Relaxed structures: F-43m GaP(110) on F-43m BN(110)

4 cells of GaP(110) on 9 of BN(110), with [1-10] along [1-1-4]; the film is strained by −0.3% and −0.3% in the plane and +0.3% along its normal. The learned potential PET-MAD placed the film on the substrate, for up to three pairs of terminations. DFT then relaxed up to 6 Å on each side of the interface, with the rest of the substrate held and the rest of the film rigid, and the same atoms of each slab alone.

The strained slab of F-43m GaP(110) alone (40 Ga and 40 P atoms), relaxed in r2SCAN+rVV10:
80
Lattice="2.5531 7.2211 0 -10.2122 3.6106 0 0 0 32" pbc="T T F"
P -3.279 4.157 7.13
P -8.385 5.962 7.13
P -2.003 7.768 7.129
P -7.109 9.572 7.132
Ga 0.117 0.924 7.735
Ga -4.988 2.73 7.736
Ga 1.394 4.535 7.735
Ga -3.711 6.341 7.737
Ga -2.155 3.762 9.185
Ga -7.262 5.568 9.184
Ga -0.879 7.373 9.184
Ga -5.986 9.178 9.185
P -1.514 1.503 9.275
P -6.621 3.31 9.276
P -0.237 5.115 9.275
P -5.344 6.92 9.276
Ga -0.226 1.049 11.207
Ga -5.332 2.854 11.207
P -3.407 4.203 11.166
Ga 1.05 4.658 11.207
P -8.513 6.008 11.167
Ga -4.055 6.464 11.207
P -2.131 7.815 11.166
P -7.238 9.62 11.167
P -1.516 1.5 13.107
P -6.623 3.305 13.107
Ga -2.158 3.757 13.107
P -0.24 5.11 13.107
Ga -7.264 5.562 13.107
P -5.346 6.916 13.107
Ga -0.882 7.368 13.107
Ga -5.988 9.173 13.107
Ga -0.244 1.049 15.034
Ga -5.35 2.854 15.034
P -3.431 4.208 15.034
Ga 1.033 4.66 15.034
P -8.537 6.013 15.034
Ga -4.073 6.465 15.034
P -2.155 7.818 15.034
P -7.261 9.623 15.034
P -1.516 1.5 16.962
P -6.623 3.305 16.962
Ga -2.158 3.757 16.961
P -0.24 5.11 16.962
Ga -7.264 5.562 16.961
P -5.346 6.916 16.962
Ga -0.882 7.368 16.961
Ga -5.988 9.173 16.961
Ga -0.244 1.049 18.888
Ga -5.35 2.854 18.888
P -3.431 4.208 18.889
Ga 1.033 4.66 18.888
P -8.537 6.013 18.889
Ga -4.073 6.465 18.888
P -2.155 7.818 18.889
P -7.261 9.623 18.889
P -1.494 1.492 20.828
P -6.601 3.298 20.828
Ga -2.143 3.753 20.788
P -0.218 5.103 20.828
Ga -7.249 5.558 20.788
P -5.324 6.908 20.828
Ga -0.867 7.364 20.788
Ga -5.973 9.169 20.788
P -3.429 4.208 22.72
P -8.535 6.014 22.72
P -2.152 7.819 22.72
P -7.258 9.624 22.72
Ga -0.243 1.052 22.81
Ga -5.349 2.857 22.81
Ga 1.034 4.662 22.81
Ga -4.072 6.468 22.81
Ga -1.798 3.627 24.263
Ga -6.904 5.433 24.263
Ga -0.521 7.238 24.263
Ga -5.628 9.043 24.263
P -1.361 1.443 24.871
P -6.467 3.248 24.871
P -0.085 5.053 24.871
P -5.191 6.858 24.871
